Relaxed point defects in CsLu2CuTeSe3 (Cmcm)

Each is one defect in a periodic cell, named by the atoms that it adds and removes. Nearby atoms may have rearranged, and its site needn't be the most stable one. Unless it was free, the lattice is the bulk crystal's, which may come from another functional.

Cu in place of one Se atom (Cs6Cu7Lu12Se17Te6, charge +3), loosely relaxed in r2SCAN+rVV10:
48
Lattice="-6.2305 -7.3143 0 6.2305 -7.3143 0 0 0 14.3161" pbc="T T T"
Te -2.067 -7.249 0.038
Te 2.07 -7.248 0.049
Lu 0.004 -9.365 0.577
Lu -4.167 -9.378 0.88
Lu 4.178 -9.384 0.879
Se -1.973 -11.038 1.493
Se 1.972 -11.044 1.484
Se 0 -3.814 1.497
Cs -0.007 -13.25 3.449
Cu -2.355 -9.954 3.514
Cu 2.358 -9.976 3.513
Se -4.173 -8.504 3.539
Se 4.165 -8.509 3.538
Cu -0.003 -2.475 3.54
Cs -2.023 -5.819 3.576
Cs 2.029 -5.814 3.575
Cu 0.001 -10.372 4.181
Se -1.914 -10.919 5.621
Se 1.911 -10.923 5.627
Se 0.001 -3.773 5.608
Lu -4.182 -9.32 6.193
Lu 4.191 -9.325 6.195
Lu 0.004 -9.21 6.757
Te -0.008 -14.53 7.094
Te -2.099 -7.19 7.12
Te 2.105 -7.18 7.107
Lu -0.007 -5.084 8.115
Lu -4.164 -5.207 8.167
Lu 4.156 -5.2 8.167
Se -2.147 -3.399 8.637
Se 2.142 -3.403 8.635
Se -0.001 -10.798 8.854
Se -4.129 -6.106 10.727
Se 4.125 -6.107 10.727
Se -0.002 -6.012 10.695
Cu -2.093 -4.746 10.689
Cu 2.089 -4.746 10.689
Cs 0.001 -1.516 10.691
Cu -0.004 -12.259 10.761
Cs -2.069 -8.751 10.762
Cs 2.064 -8.756 10.76
Se 0.001 -10.824 12.685
Se -2.115 -3.449 12.761
Se 2.113 -3.448 12.762
Lu -4.137 -5.241 13.333
Lu 4.129 -5.237 13.332
Lu -0.005 -5.146 13.318
Te -0.004 -14.621 14.235

Cu in place of one Se atom (Cs6Cu7Lu12Se17Te6, charge -1), loosely relaxed in r2SCAN+rVV10:
48
Lattice="-6.2305 -7.3143 0 6.2305 -7.3143 0 0 0 14.3161" pbc="T T T"
Te -2.122 -7.382 0.03
Te 2.119 -7.396 0.008
Lu -4.297 -9.474 1.034
Lu 4.295 -9.464 1.049
Lu 0.002 -9.429 0.959
Cu 0.003 -4.022 1.43
Se -2.106 -11.162 1.554
Se 2.1 -11.161 1.556
Cu -0.008 -2.452 3.246
Cs -1.999 -5.753 3.528
Cs 1.992 -5.754 3.517
Cs -0.003 -13.122 3.586
Cu -2.075 -9.799 3.594
Cu 2.071 -9.799 3.596
Se -4.107 -8.462 3.633
Se -0.002 -8.532 3.588
Se 4.097 -8.454 3.642
Se -2.089 -11.158 5.642
Se 2.083 -11.158 5.643
Se -0.001 -3.751 5.553
Lu -4.147 -9.372 6.19
Lu 0.002 -9.418 6.203
Lu 4.153 -9.37 6.195
Te 0.002 -14.609 7.195
Te -2.075 -7.292 7.157
Te 2.062 -7.292 7.162
Lu -0.011 -5.157 8.04
Lu -4.156 -5.198 8.125
Lu 4.137 -5.203 8.124
Se -0.005 -10.775 8.703
Se -2.08 -3.446 8.687
Se 2.075 -3.444 8.683
Se -0.002 -6.113 10.637
Se -4.148 -6.095 10.744
Se 4.142 -6.095 10.743
Cu 2.063 -4.805 10.746
Cu -0.005 -12.135 10.753
Cs -2.079 -8.824 10.769
Cs 2.08 -8.832 10.764
Cu -2.068 -4.805 10.757
Cs -0.007 -1.516 10.774
Se -0.002 -10.809 12.813
Se -2.062 -3.508 12.834
Se 2.063 -3.501 12.819
Lu 0.003 -5.322 13.315
Lu -4.134 -5.24 13.393
Lu 4.121 -5.237 13.392
Te -0.002 -14.618 14.302

Cu in place of one Te atom (Cs6Cu7Lu12Se18Te5, charge -1), relaxed in r2SCAN+rVV10:
48
Lattice="-6.2305 -7.3143 0 6.2305 -7.3143 0 0 0 14.3161" pbc="T T T"
Lu -4.351 -9.465 0.919
Lu 4.357 -9.465 0.909
Lu 0.004 -9.361 0.922
Se -2.062 -11.1 1.498
Se 2.071 -11.1 1.503
Se -0.001 -4.084 1.59
Cs 0.001 -13.172 3.433
Cu -2.057 -9.809 3.564
Cu 2.067 -9.806 3.569
Se -4.182 -8.597 3.577
Se 4.189 -8.597 3.572
Se 0.004 -8.49 3.574
Cs -2.168 -5.85 3.578
Cs 2.175 -5.848 3.573
Cu 0.004 -2.602 3.553
Se -2.05 -11.17 5.617
Se 2.053 -11.172 5.616
Se 0.003 -3.907 5.632
Lu -4.154 -9.452 6.188
Lu 4.167 -9.45 6.183
Lu 0.008 -9.4 6.176
Te 2.104 -7.321 7.148
Te -2.103 -7.325 7.15
Te 0.004 -0.008 7.15
Lu -0.005 -5.251 8.124
Lu -4.165 -5.195 8.118
Lu 4.159 -5.196 8.115
Se 0.001 -10.739 8.669
Se -2.049 -3.475 8.682
Se 2.054 -3.476 8.683
Cu -0.001 -12.049 10.744
Cs -2.169 -8.797 10.727
Cs 2.171 -8.797 10.721
Se 0 -6.158 10.723
Se -4.186 -6.053 10.724
Se 4.186 -6.053 10.722
Cu -2.066 -4.843 10.725
Cu 2.061 -4.84 10.73
Cs 0.001 -1.478 10.867
Se 0.004 -10.564 12.707
Se -2.069 -3.546 12.791
Se 2.068 -3.548 12.797
Lu -0.002 -5.283 13.372
Lu -4.352 -5.178 13.382
Lu 4.354 -5.181 13.375
Te -2.226 -7.322 14.309
Te 2.231 -7.322 14.305
Cu 0.002 -0.016 14.304

Cu in place of one Lu atom (Cs6Cu7Lu11Se18Te6, charge -2), loosely relaxed in r2SCAN+rVV10:
48
Lattice="-6.2305 -7.3143 0 6.2305 -7.3143 0 0 0 14.3161" pbc="T T T"
Lu -4.042 -9.38 0.873
Lu 4.054 -9.377 0.877
Se -2.07 -11.164 1.493
Se 2.07 -11.149 1.492
Se -0.001 -3.748 1.477
Cu -0.005 -10.093 2.028
Cs 0.003 -13.156 3.533
Cs -2.071 -5.774 3.487
Cs 2.069 -5.768 3.495
Cu -2.048 -9.792 3.581
Cu 2.048 -9.788 3.577
Se -4.13 -8.529 3.553
Se 4.133 -8.525 3.555
Cu 0.001 -2.477 3.564
Se -0.001 -8.411 3.706
Se -2.072 -11.185 5.606
Se 2.072 -11.181 5.606
Se -0.003 -3.837 5.607
Lu -4.125 -9.417 6.148
Lu 4.135 -9.418 6.15
Lu 0.005 -9.418 6.189
Te -0.006 -0.006 7.122
Te -2.079 -7.301 7.153
Te 2.082 -7.307 7.155
Lu -4.17 -5.208 8.112
Lu -0.004 -5.193 8.111
Lu 4.15 -5.203 8.111
Se -0.003 -10.786 8.672
Se -2.084 -3.444 8.655
Se 2.08 -3.442 8.655
Cu -0.004 -12.113 10.749
Se -4.15 -6.115 10.679
Se -0.002 -6.059 10.709
Se 4.143 -6.117 10.675
Cu -2.101 -4.796 10.701
Cu 2.096 -4.797 10.699
Cs 0.001 -1.508 10.73
Cs -2.043 -8.818 10.767
Cs 2.036 -8.819 10.771
Se -0.002 -10.804 12.743
Se -2.07 -3.46 12.747
Se 2.068 -3.461 12.744
Lu -4.197 -5.179 13.347
Lu 4.186 -5.177 13.341
Lu -0.005 -5.26 13.409
Te -2.11 -7.238 14.258
Te 2.112 -7.237 14.27
Te -0.006 -0.013 14.281

Cu in place of one Lu atom (Cs6Cu7Lu11Se18Te6, charge -1, atomic moments summing to 0.8 μB), loosely relaxed in r2SCAN+rVV10:
48
Lattice="-6.2305 -7.3143 0 6.2305 -7.3143 0 0 0 14.3161" pbc="T T T"
Lu -4.065 -9.353 0.85
Lu 4.076 -9.353 0.853
Se -2.036 -11.149 1.479
Se 2.032 -11.135 1.477
Se 0 -3.755 1.479
Cu -0.006 -10.074 2.041
Cs 0.004 -13.17 3.547
Cu -2.058 -9.794 3.536
Cu 2.055 -9.791 3.535
Cs -2.085 -5.767 3.493
Cs 2.08 -5.767 3.5
Se -4.131 -8.54 3.552
Se 4.131 -8.538 3.555
Cu 0 -2.486 3.553
Se -0.002 -8.43 3.714
Se -2.062 -11.157 5.602
Se 2.063 -11.156 5.604
Se -0.001 -3.837 5.606
Lu -4.135 -9.417 6.173
Lu 4.15 -9.416 6.176
Lu 0.007 -9.418 6.262
Te -2.078 -7.302 7.141
Te 2.075 -7.307 7.142
Te 0.001 -0.004 7.122
Lu -4.163 -5.213 8.098
Lu -0.004 -5.189 8.108
Lu 4.146 -5.212 8.097
Se -0.002 -10.806 8.688
Se -2.089 -3.451 8.656
Se 2.086 -3.448 8.656
Se -4.153 -6.114 10.668
Se -0.002 -6.06 10.707
Se 4.147 -6.117 10.668
Cu -2.099 -4.8 10.706
Cu 2.094 -4.801 10.705
Cs -0.002 -1.507 10.725
Cu -0.004 -12.106 10.79
Cs -2.04 -8.813 10.771
Cs 2.034 -8.815 10.777
Se -2.072 -3.46 12.747
Se 2.071 -3.461 12.744
Se -0.005 -10.808 12.781
Lu -4.184 -5.208 13.312
Lu 4.174 -5.211 13.311
Lu -0.004 -5.259 13.395
Te -2.111 -7.229 14.278
Te 2.108 -7.226 14.294
Te 0 -0.019 14.294

One interstitial Cu atom (Cs12Cu13Lu24Se36Te12, charge +1), relaxed in r2SCAN+rVV10:
97
Lattice="12.461 0 0 0 0 14.3161 0 -14.6286 0" pbc="T T T"
Cu 2.079 -4.855 0.656
Lu 6.237 -2.088 0.916
Lu 10.378 -2.095 0.917
Lu 12.425 -9.453 0.968
Lu 4.188 -9.448 0.962
Lu 8.306 -9.437 0.952
Lu 2.074 -1.953 0.969
Se 2.078 -11.154 1.511
Se 6.243 -11.187 1.52
Se 10.37 -11.19 1.522
Se 0.035 -3.863 1.517
Se 4.121 -3.86 1.517
Se 8.307 -3.842 1.486
Cu 8.308 -2.509 3.546
Se 6.22 -1.253 3.542
Se 10.395 -1.253 3.541
Cs 8.305 -13.151 3.586
Cs 4.158 -13.123 3.584
Cs 12.454 -13.123 3.583
Cu 2.078 -9.819 3.569
Cu 6.236 -9.828 3.564
Cu 10.372 -9.827 3.565
Se 4.161 -8.554 3.566
Se 12.452 -8.556 3.568
Se 8.305 -8.545 3.563
Cs 6.232 -5.812 3.568
Cs 10.378 -5.814 3.569
Cu 0.018 -2.501 3.56
Cu 4.133 -2.5 3.56
Se 2.076 -1.209 3.589
Cs 2.076 -5.863 3.754
Se 2.076 -11.16 5.626
Se 6.236 -11.161 5.623
Se 10.377 -11.162 5.622
Se 4.153 -3.819 5.623
Se 8.306 -3.836 5.611
Se 12.458 -3.819 5.623
Lu 4.157 -9.428 6.199
Lu 8.305 -9.413 6.196
Lu 12.451 -9.428 6.201
Lu 2.073 -2.079 6.23
Lu 6.238 -2.086 6.194
Lu 10.37 -2.085 6.194
Te 6.228 -7.319 7.136
Te 10.384 -7.32 7.138
Te 8.305 0.001 7.141
Te 2.075 -7.344 7.19
Te 4.156 -0.003 7.153
Te 12.455 -0.002 7.154
Lu 2.075 -12.535 8.1
Lu 6.226 -12.533 8.1
Lu 10.383 -12.533 8.099
Lu 4.16 -5.221 8.058
Lu 8.306 -5.225 8.073
Lu 12.455 -5.22 8.058
Se 4.149 -10.795 8.675
Se 8.304 -10.798 8.669
Se 12.458 -10.795 8.675
Se 2.076 -3.492 8.677
Se 6.228 -3.478 8.656
Se 10.382 -3.479 8.656
Se 2.074 -13.4 10.733
Se 6.227 -13.405 10.729
Se 10.386 -13.408 10.728
Cu 4.151 -12.131 10.733
Cu 8.309 -12.137 10.724
Cu 12.459 -12.13 10.734
Cs 2.076 -8.836 10.716
Cs 6.241 -8.838 10.709
Cs 10.372 -8.836 10.709
Se 4.165 -6.113 10.675
Se 8.306 -6.097 10.71
Se 12.45 -6.112 10.674
Cu 2.079 -4.844 10.723
Cu 6.238 -4.818 10.7
Cu 10.375 -4.819 10.7
Cs 0.008 -1.509 10.721
Cs 4.145 -1.508 10.722
Cs 8.306 -1.496 10.681
Se 4.157 -10.78 12.786
Se 8.306 -10.789 12.78
Se 12.452 -10.779 12.788
Se 2.075 -3.533 12.804
Se 6.259 -3.464 12.755
Se 10.357 -3.464 12.754
Lu 4.283 -5.268 13.239
Lu 12.334 -5.27 13.237
Lu 2.076 -12.515 13.348
Lu 6.238 -12.528 13.342
Lu 10.375 -12.528 13.342
Lu 8.309 -5.237 13.333
Te 4.164 -14.621 14.304
Te 12.449 -14.623 14.302
Te 2.077 -7.323 14.289
Te 6.234 -7.326 14.303
Te 10.38 -7.329 14.301
Te 8.308 -0.018 14.299

One Cu vacancy (Cs12Cu11Lu24Se36Te12, charge -1), relaxed in r2SCAN+rVV10:
95
Lattice="12.461 0 0 0 0 14.3161 0 -14.6286 0" pbc="T T T"
Te 2.079 -7.327 0.002
Te 6.231 -7.331 0.002
Te 10.385 -7.328 0.002
Te 4.148 -0.015 0.002
Te 8.314 -0.015 0.002
Lu 0.002 -9.417 0.954
Lu 4.151 -9.418 0.955
Lu 8.314 -9.418 0.955
Lu 2.06 -2.129 0.995
Lu 6.232 -2.109 0.957
Lu 10.404 -2.129 0.996
Se 2.075 -11.167 1.527
Se 6.233 -11.161 1.53
Se 10.391 -11.167 1.527
Se 0.001 -3.862 1.501
Se 4.17 -3.861 1.519
Se 8.295 -3.861 1.52
Cs 0.001 -13.194 3.579
Cs 4.141 -13.156 3.579
Cs 8.323 -13.155 3.579
Cu 2.075 -9.827 3.579
Cu 6.232 -9.812 3.579
Cu 10.389 -9.827 3.579
Se 0.001 -8.548 3.579
Se 4.146 -8.544 3.579
Se 8.318 -8.544 3.579
Cs 2.053 -5.784 3.579
Cs 6.232 -5.829 3.579
Cs 10.41 -5.785 3.579
Cu 4.165 -2.512 3.579
Cu 8.297 -2.511 3.579
Se 2.079 -1.307 3.579
Se 10.384 -1.306 3.579
Se 6.231 -1.235 3.579
Se 2.075 -11.168 5.631
Se 6.233 -11.162 5.628
Se 10.391 -11.168 5.631
Se 4.17 -3.862 5.639
Se 8.294 -3.861 5.639
Se 0 -3.862 5.656
Lu 0.002 -9.417 6.204
Lu 4.151 -9.418 6.203
Lu 8.313 -9.418 6.203
Lu 2.059 -2.13 6.162
Lu 6.231 -2.109 6.201
Lu 10.402 -2.128 6.164
Te 2.079 -7.328 7.156
Te 6.231 -7.331 7.156
Te 10.384 -7.329 7.157
Te 0.001 -0.007 7.163
Te 4.148 -0.015 7.156
Te 8.313 -0.014 7.156
Lu 2.076 -12.553 8.105
Lu 10.386 -12.552 8.105
Lu 6.23 -12.548 8.101
Lu 0 -5.196 8.093
Lu 4.152 -5.228 8.114
Lu 8.309 -5.229 8.114
Se 0 -10.805 8.678
Se 4.148 -10.802 8.677
Se 8.311 -10.802 8.677
Se 2.096 -3.479 8.686
Se 6.23 -3.488 8.686
Se 10.363 -3.479 8.687
Se 2.076 -13.415 10.737
Se 6.231 -13.399 10.737
Se 10.387 -13.415 10.737
Cu 0.001 -12.139 10.737
Cu 4.148 -12.135 10.737
Cu 8.315 -12.136 10.737
Cs 2.067 -8.824 10.737
Cs 6.231 -8.841 10.737
Cs 10.395 -8.824 10.737
Se 0.001 -6.087 10.737
Se 4.159 -6.112 10.737
Se 8.304 -6.112 10.737
Cu 2.086 -4.825 10.737
Cu 6.232 -4.832 10.737
Cu 10.377 -4.825 10.738
Cs 0.001 -1.531 10.737
Cs 4.162 -1.512 10.737
Cs 8.3 -1.511 10.738
Se 0 -10.805 12.796
Se 4.149 -10.803 12.797
Se 8.312 -10.803 12.797
Se 2.097 -3.48 12.788
Se 6.231 -3.489 12.788
Se 10.363 -3.479 12.788
Lu 2.076 -12.552 13.369
Lu 10.387 -12.552 13.369
Lu 6.231 -12.548 13.373
Lu 0.001 -5.197 13.38
Lu 4.152 -5.228 13.36
Lu 8.31 -5.229 13.36
Te 0.001 -0.007 14.311
